Relaxed structures: P41212 SiO2(100) on Pm-3m BaSnO3(110)

2 cells of SiO2(100) on 3 of BaSnO3(110), with [001] along [1-11]; the film is strained by +4.2% and +1.9% in the plane and −0.6% along its normal. The learned potential PET-MAD placed the film on the substrate, for up to three pairs of terminations. DFT then relaxed up to 6 Å on each side of the interface, with the rest of the substrate held and the rest of the film rigid, and the same atoms of each slab alone.

The interface (21 Ba, 127 O, 32 Si and 21 Sn atoms), relaxed in r2SCAN+rVV10:
201
Lattice="4.1233 5.8312 0 -8.2465 5.8312 0 0 0 53.76" pbc="T T F"
O -6.184 4.471 7.139
O -2.061 4.47 7.139
O 2.063 4.471 7.139
Ba -4.122 5.684 8.147
Ba 0.001 5.684 8.147
Ba -4.122 11.515 8.147
O 0.001 2.621 8.291
O -4.122 8.452 8.291
O 0.001 8.452 8.291
Sn -2.06 2.974 8.388
Sn 2.063 2.974 8.388
Sn -2.06 8.805 8.388
O -6.185 7.136 9.586
O -2.061 7.136 9.586
O 2.062 7.136 9.586
O -2.065 4.23 9.959
O 2.058 4.23 9.959
O -2.065 10.061 9.959
O -0.001 0.017 11.218
Sn -6.185 5.826 11.222
O -4.124 5.848 11.218
Sn -2.062 5.826 11.222
O -0.001 5.848 11.218
Sn 2.061 5.826 11.222
Ba -0.002 2.889 11.269
Ba -4.126 8.72 11.269
Ba -0.003 8.72 11.269
O -2.062 1.458 12.691
O -6.185 4.373 12.691
O -2.062 4.373 12.691
O 2.062 4.373 12.691
O -6.185 7.289 12.691
O -2.062 7.289 12.691
Ba 0 0 14.149
O -4.123 2.916 14.149
Sn -2.062 2.916 14.149
O 0 2.916 14.149
Sn 2.062 2.916 14.149
Ba -4.123 5.831 14.149
Ba 0 5.831 14.149
O -4.123 8.747 14.149
Sn -2.062 8.747 14.149
O -2.062 1.458 15.607
O -6.185 4.373 15.607
O -2.062 4.373 15.607
O 2.062 4.373 15.607
O -6.185 7.289 15.607
O -2.062 7.289 15.607
O 0 0 17.064
Ba -4.123 2.916 17.064
Ba 0 2.916 17.064
Sn -6.185 5.831 17.064
O -4.123 5.831 17.064
Sn -2.062 5.831 17.064
O 0 5.831 17.064
Sn 2.062 5.831 17.064
Ba -4.123 8.747 17.064
O -2.062 1.458 18.522
O -6.185 4.373 18.522
O -2.062 4.373 18.522
O 2.062 4.373 18.522
O -6.185 7.289 18.522
O -2.062 7.289 18.522
Ba 0 0 19.98
O -4.123 2.916 19.98
Sn -2.062 2.916 19.98
O 0 2.916 19.98
Sn 2.062 2.916 19.98
Ba -4.123 5.831 19.98
Ba 0 5.831 19.98
O -4.123 8.747 19.98
Sn -2.062 8.747 19.98
O -2.062 1.458 21.438
O -6.185 4.373 21.438
O -2.062 4.373 21.438
O 2.062 4.373 21.438
O -6.185 7.289 21.438
O -2.062 7.289 21.438
O -0.008 0.009 22.843
Ba -4.154 8.753 22.85
Ba -4.114 2.908 22.862
Ba 0.015 2.917 22.895
Sn -6.204 5.837 22.896
O -4.138 5.825 22.912
Sn -2.065 5.821 22.873
O 0.012 5.841 22.904
Sn 2.073 5.825 22.922
O -2.06 4.386 24.343
O 2.099 4.355 24.314
O -2.029 7.253 24.291
O -6.206 4.447 24.401
O -6.287 7.21 24.401
O 2.079 7.177 24.53
O -4.161 8.604 25.553
Sn -2.087 8.729 25.64
O 0.026 3 25.652
Sn -6.176 8.725 25.739
O -0.008 8.727 25.676
Sn -2.068 2.944 25.781
Ba -4.124 5.813 25.892
Ba -0.083 5.844 25.887
Ba 0.021 0.038 26.101
O 2.103 4.405 27.133
O -2.077 7.297 27.135
O -2.257 4.482 27.227
O -6.072 7.245 27.344
O -2.501 9.792 27.399
O -1.59 2.132 27.677
Si -2.545 8.387 28.253
Si -1.537 3.604 28.404
Si 1.514 4.344 28.643
O -0.096 4.393 28.561
Si -5.558 7.552 28.864
O -3.969 7.887 28.862
O 1.91 3.009 29.446
O 2.181 5.624 29.352
O -1.459 8.503 29.432
O -2.143 3.636 29.909
O -5.868 6.377 29.941
Si 2.505 6.031 30.877
Si -1.579 8.925 30.974
O -0.053 0.597 31.052
Si -6.765 5.911 31.217
O -2.639 10.123 31.204
Si -2.719 3.024 31.289
O 1.525 7.249 31.254
O -4.239 3.526 31.485
O -2.096 7.615 31.742
O 2.112 4.748 31.761
O -1.971 3.46 32.639
O -6.176 6.39 32.649
Si 1.948 4.224 33.264
Si -2.175 7.14 33.264
O -1.254 5.824 33.45
O -5.377 8.739 33.45
O 0.415 3.812 33.568
O -3.708 6.727 33.568
Si -1.135 4.239 33.752
Si -5.258 7.155 33.752
O 2.466 5.428 34.21
O -1.657 8.343 34.21
O -1.596 3.924 35.266
O -5.72 6.84 35.266
Si 2.606 5.966 35.725
Si -1.517 8.882 35.725
O 1.684 7.282 35.912
O -2.439 10.197 35.912
O 0.017 0.549 36.029
O -4.107 3.464 36.029
Si -2.559 3.036 36.213
Si -6.682 5.951 36.213
O 2.088 4.764 36.671
O -2.035 7.679 36.671
O -2.096 3.349 37.727
O -6.219 6.265 37.727
Si 1.948 4.224 38.186
Si -2.175 7.14 38.186
O -1.254 5.824 38.372
O -5.377 8.739 38.372
O 0.415 3.812 38.49
O -3.708 6.727 38.49
Si -1.135 4.239 38.674
Si -5.258 7.155 38.674
O 2.466 5.428 39.132
O -1.657 8.343 39.132
O -1.596 3.924 40.188
O -5.72 6.84 40.188
Si 2.606 5.966 40.647
Si -1.517 8.882 40.647
O 1.684 7.282 40.834
O -2.439 10.197 40.834
O 0.017 0.549 40.951
O -4.107 3.464 40.951
Si -2.559 3.036 41.135
Si -6.682 5.951 41.135
O 2.088 4.764 41.593
O -2.035 7.679 41.593
O -2.141 3.362 42.677
O -6.264 6.278 42.677
Si 1.92 4.262 43.116
Si -2.203 7.178 43.116
O 0.382 3.817 43.348
O -1.295 5.85 43.33
O -3.742 6.733 43.348
O -5.418 8.765 43.33
Si -1.133 4.275 43.571
Si -5.256 7.191 43.571
O 2.379 5.488 44.041
O -1.745 8.404 44.041
O -1.583 3.861 45.104
O -5.707 6.777 45.104
Si -2.738 2.876 45.531
Si -6.861 5.791 45.531
O -0.036 0.566 45.727
O -4.159 3.482 45.727
Si 2.501 5.752 45.671
Si -1.623 8.668 45.671
O 1.661 7.213 45.845
O -2.462 10.129 45.845
O 2.15 4.608 46.608
O -1.973 7.524 46.608

The strained slab of P41212 SiO2(100) alone (64 O and 32 Si atoms), relaxed in r2SCAN+rVV10:
96
Lattice="4.1233 5.8312 0 -8.2465 5.8312 0 0 0 32" pbc="T T F"
O -1.919 3.426 6.7
O -5.758 8.449 7.024
O -1.152 5.901 7.643
Si -1.182 4.167 7.804
O -3.702 6.92 7.937
Si -2.136 7.033 7.994
O 0.386 3.821 8.174
Si 1.966 3.754 8.15
O 2.554 5.269 8.224
Si -5.212 7.485 8.235
O -1.613 8.503 8.265
O -5.996 6.187 8.778
O -1.863 4.173 9.322
O -5.494 8.664 9.339
Si 2.539 6.042 9.663
O 1.646 7.39 9.717
Si -1.571 8.954 9.849
O -0.066 0.599 10.07
Si -6.82 5.852 10.143
Si -2.632 3.099 10.205
O -2.671 10.062 10.189
O -4.212 3.51 10.26
O -2.069 7.568 10.555
O 1.932 4.938 10.678
O -6.159 6.35 11.523
O -2.106 3.277 11.722
Si 1.907 4.23 12.127
Si -2.216 7.145 12.127
O -1.295 5.829 12.313
O -5.418 8.745 12.313
O 0.373 3.817 12.432
O -3.75 6.732 12.432
Si -1.176 4.245 12.616
Si -5.3 7.16 12.616
O 2.425 5.433 13.074
O -1.699 8.349 13.074
O -1.638 3.929 14.13
O -5.761 6.845 14.13
Si 2.565 5.972 14.589
Si -1.558 8.887 14.589
O 1.642 7.287 14.776
O -2.481 10.203 14.776
O -0.025 0.554 14.893
O -4.148 3.47 14.893
Si -2.6 3.041 15.077
Si -6.723 5.957 15.077
O 2.047 4.769 15.535
O -2.077 7.684 15.535
O -2.138 3.355 16.591
O -6.261 6.27 16.591
Si 1.907 4.23 17.049
Si -2.216 7.145 17.049
O -1.295 5.829 17.235
O -5.418 8.745 17.235
O 0.373 3.817 17.354
O -3.75 6.732 17.354
Si -1.176 4.245 17.538
Si -5.3 7.16 17.538
O 2.425 5.433 17.996
O -1.699 8.349 17.996
O -1.638 3.929 19.052
O -5.761 6.845 19.052
Si 2.565 5.972 19.511
Si -1.558 8.887 19.511
O 1.642 7.287 19.698
O -2.481 10.203 19.698
O -0.025 0.554 19.815
O -4.148 3.47 19.815
Si -2.6 3.041 19.999
Si -6.723 5.957 19.999
O 2.047 4.769 20.457
O -2.077 7.684 20.457
O -2.182 3.367 21.541
O -6.306 6.283 21.541
Si 1.879 4.267 21.979
Si -2.244 7.183 21.979
O 0.34 3.822 22.212
O -1.336 5.855 22.194
O -3.783 6.738 22.212
O -5.46 8.771 22.194
Si -1.174 4.28 22.435
Si -5.298 7.196 22.435
O 2.337 5.493 22.904
O -1.786 8.409 22.904
O -1.625 3.866 23.967
O -5.748 6.782 23.967
Si -2.78 2.881 24.394
Si -6.903 5.796 24.394
Si 2.459 5.757 24.535
Si -1.664 8.673 24.535
O -0.078 0.572 24.59
O -4.201 3.487 24.59
O 1.619 7.219 24.709
O -2.504 10.134 24.709
O 2.108 4.613 25.472
O -2.015 7.529 25.472

The interface (21 Ba, 127 O, 32 Si and 21 Sn atoms), relaxed in r2SCAN+rVV10:
201
Lattice="4.1233 5.8312 0 -8.2465 5.8312 0 0 0 53.76" pbc="T T F"
O -6.184 4.471 6.67
O -2.061 4.47 6.67
O 2.063 4.471 6.67
Ba -4.122 5.684 7.678
Ba 0.001 5.684 7.678
Ba -4.122 11.515 7.678
O 0.001 2.621 7.822
O -4.122 8.452 7.822
O 0.001 8.452 7.822
Sn -2.06 2.974 7.919
Sn 2.063 2.974 7.919
Sn -2.06 8.805 7.919
O -6.185 7.136 9.117
O -2.061 7.136 9.117
O 2.062 7.136 9.117
O -2.065 4.23 9.49
O 2.058 4.23 9.49
O -2.065 10.061 9.49
O -0.001 0.017 10.749
O -4.124 5.848 10.749
O -0.001 5.848 10.749
Ba -0.002 2.889 10.8
Sn -6.185 5.826 10.753
Sn -2.062 5.826 10.753
Sn 2.061 5.826 10.753
Ba -4.126 8.72 10.8
Ba -0.003 8.72 10.8
O -2.062 1.458 12.222
O -6.185 4.373 12.222
O -2.062 4.373 12.222
O 2.062 4.373 12.222
O -6.185 7.289 12.222
O -2.062 7.289 12.222
Ba 0 0 13.68
O -4.123 2.916 13.68
Sn -2.062 2.916 13.68
O 0 2.916 13.68
Sn 2.062 2.916 13.68
Ba -4.123 5.831 13.68
Ba 0 5.831 13.68
O -4.123 8.747 13.68
Sn -2.062 8.747 13.68
O -2.062 1.458 15.137
O -6.185 4.373 15.137
O -2.062 4.373 15.137
O 2.062 4.373 15.137
O -6.185 7.289 15.137
O -2.062 7.289 15.137
O 0 0 16.595
Ba -4.123 2.916 16.595
Ba 0 2.916 16.595
Sn -6.185 5.831 16.595
O -4.123 5.831 16.595
Sn -2.062 5.831 16.595
O 0 5.831 16.595
Sn 2.062 5.831 16.595
Ba -4.123 8.747 16.595
O -2.062 1.458 18.053
O -6.185 4.373 18.053
O -2.062 4.373 18.053
O 2.062 4.373 18.053
O -6.185 7.289 18.053
O -2.062 7.289 18.053
Ba 0 0 19.511
O -4.123 2.916 19.511
Sn -2.062 2.916 19.511
O 0 2.916 19.511
Sn 2.062 2.916 19.511
Ba -4.123 5.831 19.511
Ba 0 5.831 19.511
O -4.123 8.747 19.511
Sn -2.062 8.747 19.511
O -2.062 1.458 20.969
O -6.185 4.373 20.969
O -2.062 4.373 20.969
O 2.062 4.373 20.969
O -6.185 7.289 20.969
O -2.062 7.289 20.969
Ba 0.028 2.906 22.383
O -4.135 5.814 22.437
Sn -2.059 5.841 22.403
O 0.01 5.835 22.431
Sn 2.076 5.823 22.427
Ba -4.142 8.744 22.43
Ba -0.012 8.752 22.393
O -4.12 11.653 22.385
Sn -6.198 5.835 22.455
O -2.081 4.409 23.823
O -6.208 7.308 23.837
O 2.138 4.452 23.94
O 2.054 7.219 23.92
O -2.063 7.278 23.876
O -6.213 4.49 24.068
O 0.029 2.992 25.09
Sn -2.044 2.928 25.168
O -4.125 2.96 25.214
O -4.157 8.665 25.18
Sn 2.046 2.927 25.273
Sn -2.065 8.721 25.318
Ba -4.035 5.812 25.417
Ba 0 5.849 25.423
Ba 4.088 5.796 25.643
O -1.994 4.354 26.661
O -6.212 7.245 26.666
O -1.869 7.177 26.76
O -1.708 1.835 26.924
O 1.901 4.396 26.875
O -2.573 9.514 27.217
Si -1.603 3.233 27.783
Si -2.603 8.039 27.94
O -4.024 7.203 28.109
Si -5.636 7.3 28.183
O -0.156 3.608 28.409
Si 1.401 4.064 28.395
O -2.729 3.213 28.923
O -6.387 6.058 28.89
O -5.976 8.661 28.974
O 1.617 5.269 29.45
O -1.97 8.036 29.442
O -0.32 0.535 30.438
Si -7.022 5.881 30.368
Si -2.933 3.058 30.498
Si 2.243 6.014 30.744
Si -1.786 8.928 30.784
O -2.841 10.152 30.765
O -4.391 3.639 30.857
O 1.363 7.35 30.954
O -1.813 3.939 31.236
O -6.054 6.782 31.284
O 2.16 5.211 32.145
O -2.018 8.141 32.164
Si -1.414 4.158 32.771
Si -5.537 7.074 32.771
O 0.134 3.728 32.957
O -3.989 6.644 32.957
O -1.536 5.742 33.075
O -5.659 8.657 33.075
Si 1.667 4.144 33.259
Si -2.456 7.06 33.259
O -2.376 3.269 33.717
O -6.499 6.184 33.717
O 1.811 4.685 34.773
O -2.313 7.6 34.773
Si -2.837 2.957 35.232
Si -6.96 5.872 35.232
O -0.261 0.473 35.419
O -4.385 3.388 35.419
O 1.408 7.205 35.536
O -2.716 10.12 35.536
Si 2.328 5.888 35.72
Si -1.795 8.804 35.72
O -1.876 3.846 36.178
O -5.999 6.762 36.178
O 2.186 5.347 37.235
O -1.937 8.263 37.235
Si -1.414 4.158 37.693
Si -5.537 7.074 37.693
O 0.134 3.728 37.879
O -3.989 6.644 37.879
O -1.536 5.742 37.998
O -5.659 8.657 37.998
Si 1.667 4.144 38.181
Si -2.456 7.06 38.181
O -2.376 3.269 38.639
O -6.499 6.184 38.639
O 1.811 4.685 39.695
O -2.313 7.6 39.695
Si -2.837 2.957 40.154
Si -6.96 5.872 40.154
O -0.261 0.473 40.341
O -4.385 3.388 40.341
O 1.408 7.205 40.458
O -2.716 10.12 40.458
Si 2.328 5.888 40.642
Si -1.795 8.804 40.642
O -1.876 3.846 41.1
O -5.999 6.762 41.1
O 2.24 5.382 42.177
O -1.884 8.298 42.177
Si -1.276 4.214 42.541
Si -5.4 7.13 42.541
O 0.239 3.705 42.609
O -3.884 6.621 42.609
O -1.405 5.785 42.843
O -5.529 8.7 42.843
Si 1.726 4.136 43.08
Si -2.397 7.052 43.08
O -2.116 3.376 43.676
O -6.239 6.291 43.676
Si -3.17 2.627 44.56
O 1.72 4.56 44.616
Si -7.293 5.543 44.56
O -2.404 7.476 44.616
O -0.42 0.418 44.741
O -4.543 3.334 44.741
O 1.267 7.052 45.109
O -2.856 9.967 45.109
Si 2.271 5.762 45.597
Si -1.852 8.678 45.597
O 2.479 5.57 47.082
O -1.644 8.485 47.082

The strained slab of P41212 SiO2(100) alone (64 O and 32 Si atoms), relaxed in r2SCAN+rVV10:
96
Lattice="4.1233 5.8312 0 -8.2465 5.8312 0 0 0 34.56" pbc="T T F"
O -1.85 4.046 6.919
O 1.73 3.228 8.235
Si -1.856 4.237 8.419
O -2.869 5.586 8.923
O -0.44 4.631 9.223
Si -6.119 7.913 9.329
O -2.508 3.094 9.429
Si 1.053 4.167 9.45
O -6.671 6.39 9.418
O -4.474 7.771 9.352
Si -3.131 6.979 9.498
O 1.947 5.394 10.001
O -2.024 7.737 10.309
O 1.411 2.945 10.545
Si -7.023 5.909 10.944
Si -2.853 3.043 10.978
O -2.783 10.129 11.103
O -4.367 3.589 11.258
O -0.226 0.598 11.372
Si 2.322 6.083 11.41
Si -1.752 8.928 11.415
O 1.386 7.38 11.578
O -1.853 3.986 11.824
O -5.877 6.613 11.85
O 2.121 5.23 12.761
O -2.011 8.266 12.856
Si -1.41 4.157 13.357
Si -5.534 7.073 13.357
O 0.138 3.728 13.543
O -3.986 6.643 13.543
O -1.532 5.741 13.662
O -5.656 8.657 13.662
Si 1.671 4.144 13.845
Si -2.452 7.059 13.845
O -2.372 3.268 14.303
O -6.496 6.184 14.303
O 1.814 4.684 15.359
O -2.309 7.6 15.359
Si -2.834 2.956 15.818
Si -6.957 5.872 15.818
O -0.258 0.472 16.005
O -4.381 3.388 16.005
O 1.411 7.204 16.122
O -2.712 10.12 16.122
Si 2.331 5.887 16.306
Si -1.792 8.803 16.306
O -1.872 3.846 16.765
O -5.995 6.762 16.765
O 2.19 5.347 17.821
O -1.934 8.262 17.821
Si -1.41 4.157 18.279
Si -5.534 7.073 18.279
O 0.138 3.728 18.465
O -3.986 6.643 18.465
O -1.532 5.741 18.584
O -5.656 8.657 18.584
Si 1.671 4.144 18.767
Si -2.452 7.059 18.767
O -2.372 3.268 19.225
O -6.496 6.184 19.225
O 1.814 4.684 20.281
O -2.309 7.6 20.281
Si -2.834 2.956 20.74
Si -6.957 5.872 20.74
O -0.258 0.472 20.927
O -4.381 3.388 20.927
O 1.411 7.204 21.044
O -2.712 10.12 21.044
Si 2.331 5.887 21.228
Si -1.792 8.803 21.228
O -1.872 3.846 21.686
O -5.995 6.762 21.686
O 2.243 5.381 22.763
O -1.88 8.297 22.763
Si -1.273 4.214 23.127
Si -5.396 7.129 23.127
O 0.242 3.705 23.196
O -3.881 6.62 23.196
O -1.402 5.784 23.429
O -5.525 8.7 23.429
Si 1.73 4.136 23.666
Si -2.393 7.051 23.666
O -2.112 3.375 24.262
O -6.235 6.291 24.262
Si -3.166 2.627 25.146
Si -7.29 5.542 25.146
O 1.723 4.559 25.202
O -2.4 7.475 25.202
O -0.417 0.418 25.327
O -4.54 3.333 25.327
O 1.271 7.051 25.695
O -2.852 9.967 25.695
Si 2.275 5.761 26.183
Si -1.849 8.677 26.183
O 2.483 5.569 27.668
O -1.64 8.485 27.668
